Relaxed structures: TiAl3

The amount of La in TiAl3 was varied, by putting it in place of one Ti atom (site 2 of 2) in cells of 32 and 16 atoms. In each cell the atoms and the lattice relaxed.

La substituting for Ti (site 2 of 2) in TiAl3 (I4/mmm), 12.5% La, relaxed in r2SCAN:
32
Lattice="-3.9156 3.9156 0 -3.9156 -3.9156 0 -1.9578 -1.9578 17.075" pbc="T T T"
Al -3.912 -1.958 0.049
Al -5.873 0.003 0.049
Al -1.958 -0.003 0.049
Al -3.919 1.958 0.049
Ti -3.916 -3.916 1.982
Ti -3.916 0 1.983
Al -5.873 -1.958 2.134
Al -1.958 -1.958 2.141
Al -3.916 -1.958 4.178
Al -5.873 0 4.178
Al -1.958 0 4.178
Al -3.915 1.957 4.178
Al -3.916 -3.916 6.345
Ti -5.873 -1.958 6.269
Ti -1.958 -1.958 6.271
Al -3.916 0 6.318
Al -3.916 -1.916 8.382
Al -5.832 0 8.382
Al -1.999 0 8.382
Al -3.916 1.916 8.382
Al -5.873 -1.958 10.613
Al -1.958 -1.958 10.617
La -3.916 -3.916 10.724
Ti -3.916 0 10.712
Al -5.924 -3.916 13.018
Al -7.831 -2.008 13.018
Al -3.916 -1.907 13.018
Al -5.823 0 13.018
Al -3.916 -3.916 14.995
Al -3.916 0 15.039
Ti -5.873 -1.958 15.199
Ti -1.958 -1.958 15.199

La substituting for Ti (site 2 of 2) in TiAl3 (I4/mmm), 12.5% La, relaxed in PBEsol:
32
Lattice="-3.9055 3.9055 0 -3.9053 -3.9053 0 -1.9527 -1.9527 17.0446" pbc="T T T"
Al -3.903 -1.953 0.045
Al -5.858 0.003 0.045
Al -1.953 -0.003 0.045
Al -3.908 1.953 0.045
Ti -3.905 -3.905 1.974
Ti -3.905 0 1.975
Al -5.858 -1.953 2.125
Al -1.953 -1.953 2.132
Al -3.905 -1.952 4.173
Al -5.858 0 4.173
Al -1.953 0 4.173
Al -3.905 1.952 4.173
Al -3.905 -3.905 6.334
Ti -5.858 -1.953 6.261
Ti -1.953 -1.953 6.263
Al -3.905 0 6.312
Al -3.906 -1.913 8.373
Al -5.818 0 8.373
Al -1.993 0 8.373
Al -3.905 1.913 8.373
Al -5.858 -1.953 10.617
Al -1.953 -1.953 10.618
La -3.905 -3.905 10.7
Ti -3.905 0 10.693
Al -5.905 -3.905 12.984
Al -7.811 -1.999 12.984
Al -3.905 -1.906 12.984
Al -5.811 0 12.984
Al -3.905 -3.905 14.972
Al -3.905 0 15.007
Ti -5.858 -1.953 15.169
Ti -1.953 -1.953 15.169

La substituting for Ti (site 2 of 2) in TiAl3 (I4/mmm), 12.5% La, relaxed in r2SCAN+SOC:
32
Lattice="-3.9155 3.9155 0 -3.9157 -3.9157 0 -1.9578 -1.9578 17.0739" pbc="T T T"
Al -3.912 -1.958 0.049
Al -5.873 0.003 0.049
Al -1.958 -0.003 0.049
Al -3.919 1.958 0.049
Ti -3.916 -3.916 1.982
Ti -3.916 0 1.983
Al -5.873 -1.958 2.133
Al -1.958 -1.958 2.141
Al -3.916 -1.958 4.178
Al -5.873 -0.001 4.178
Al -1.958 0 4.178
Al -3.915 1.958 4.178
Al -3.916 -3.916 6.345
Ti -5.873 -1.958 6.269
Ti -1.958 -1.958 6.271
Al -3.916 0 6.317
Al -3.915 -1.916 8.382
Al -5.832 0 8.382
Al -1.999 0 8.382
Al -3.916 1.916 8.382
Al -5.873 -1.958 10.612
Al -1.958 -1.958 10.617
La -3.916 -3.916 10.724
Ti -3.916 0 10.712
Al -5.924 -3.916 13.017
Al -7.831 -2.008 13.017
Al -3.916 -1.908 13.017
Al -5.823 0 13.017
Al -3.916 -3.916 14.994
Al -3.916 0 15.038
Ti -5.873 -1.958 15.198
Ti -1.958 -1.958 15.198

La substituting for Ti (site 2 of 2) in TiAl3 (I4/mmm), 12.5% La, relaxed in HSE06:
32
Lattice="-3.9116 3.9116 0 -3.911 -3.911 0 -1.9555 -1.9555 17.134" pbc="T T T"
Al -3.908 -1.955 0.05
Al -5.867 0.004 0.05
Al -1.956 -0.003 0.05
Al -3.915 1.956 0.05
Ti -3.911 -3.911 1.981
Ti -3.911 0 1.983
Al -5.867 -1.955 2.136
Al -1.956 -1.956 2.144
Al -3.912 -1.955 4.192
Al -5.867 0 4.192
Al -1.956 0.001 4.192
Al -3.911 1.956 4.192
Ti -5.867 -1.955 6.286
Ti -1.956 -1.956 6.289
Al -3.911 0 6.34
Al -3.911 -3.911 6.361
Al -3.911 -1.918 8.404
Al -5.83 0 8.404
Al -1.993 0 8.404
Al -3.911 1.919 8.404
Al -5.867 -1.955 10.646
Al -1.956 -1.956 10.651
La -3.911 -3.911 10.765
Ti -3.911 0 10.754
Al -5.914 -3.911 13.071
Al -7.822 -2.003 13.071
Al -3.911 -1.908 13.071
Al -5.819 0 13.071
Al -3.911 -3.911 15.055
Al -3.911 0 15.097
Ti -5.867 -1.955 15.262
Ti -1.956 -1.956 15.261

La substituting for Ti (site 2 of 2) in TiAl3 (I4/mmm), 25% La, relaxed in r2SCAN:
16
Lattice="0 -3.922 0 -3.922 0 0 1.961 -1.961 -18.2404" pbc="T T T"
Al -1.961 -3.922 -17.963
Al 0 -1.961 -17.963
Ti -1.961 -1.961 -16.019
Al 0 -3.922 -15.887
Al -1.961 -3.922 -13.856
Al 0 -1.961 -13.856
Al -1.961 -1.961 -11.77
Ti 0 -3.922 -11.722
Al -1.961 -3.922 -9.714
Al 0 -1.961 -9.714
Al 0 -3.922 -7.986
La -1.961 -1.961 -6.623
Al -1.961 -3.922 -3.821
Al 0 -1.961 -3.821
Al -1.961 -1.961 -1.817
Ti 0 -3.922 -1.635

La substituting for Ti (site 2 of 2) in TiAl3 (I4/mmm), 25% La, relaxed in PBEsol:
16
Lattice="0 -3.9115 0 -3.9115 0 0 1.9558 -1.9558 -18.0925" pbc="T T T"
Al -1.956 -3.912 -17.839
Al 0 -1.956 -17.839
Ti -1.956 -1.956 -15.899
Al 0 -3.912 -15.766
Al -1.956 -3.912 -13.734
Al 0 -1.956 -13.734
Ti 0 -3.912 -11.605
Al -1.956 -1.956 -11.643
Al -1.956 -3.912 -9.589
Al 0 -1.956 -9.589
Al 0 -3.912 -7.833
La -1.956 -1.956 -6.574
Al -1.956 -3.912 -3.848
Al 0 -1.956 -3.848
Al -1.956 -1.956 -1.841
Ti 0 -3.912 -1.651

La substituting for Ti (site 2 of 2) in TiAl3 (I4/mmm), 25% La, relaxed in r2SCAN+SOC:
16
Lattice="0 -3.9222 0 -3.9222 0 0 1.9611 -1.9611 -18.2371" pbc="T T T"
Al -1.961 -3.922 -17.96
Al 0 -1.961 -17.96
Ti -1.961 -1.961 -16.016
Al 0 -3.922 -15.884
Al -1.961 -3.922 -13.853
Al 0 -1.961 -13.853
Al -1.961 -1.961 -11.767
Ti 0 -3.922 -11.719
Al -1.961 -3.922 -9.711
Al 0 -1.961 -9.711
Al 0 -3.922 -7.983
La -1.961 -1.961 -6.622
Al -1.961 -3.922 -3.821
Al 0 -1.961 -3.821
Al -1.961 -1.961 -1.817
Ti 0 -3.922 -1.635

La substituting for Ti (site 2 of 2) in TiAl3 (I4/mmm), 25% La, relaxed in HSE06:
16
Lattice="0 -3.9232 0 -3.9232 0 0 1.9616 -1.9616 -18.1945" pbc="T T T"
Al -1.962 -3.923 -17.931
Al 0 -1.962 -17.931
Ti -1.962 -1.962 -15.989
Al 0 -3.923 -15.85
Al -1.962 -3.923 -13.818
Al 0 -1.962 -13.818
Ti 0 -3.923 -11.678
Al -1.962 -1.962 -11.721
Al -1.962 -3.923 -9.665
Al 0 -1.962 -9.665
Al 0 -3.923 -7.926
La -1.962 -1.962 -6.605
Al -1.962 -3.923 -3.84
Al 0 -1.962 -3.84
Al -1.962 -1.962 -1.836
Ti 0 -3.923 -1.637
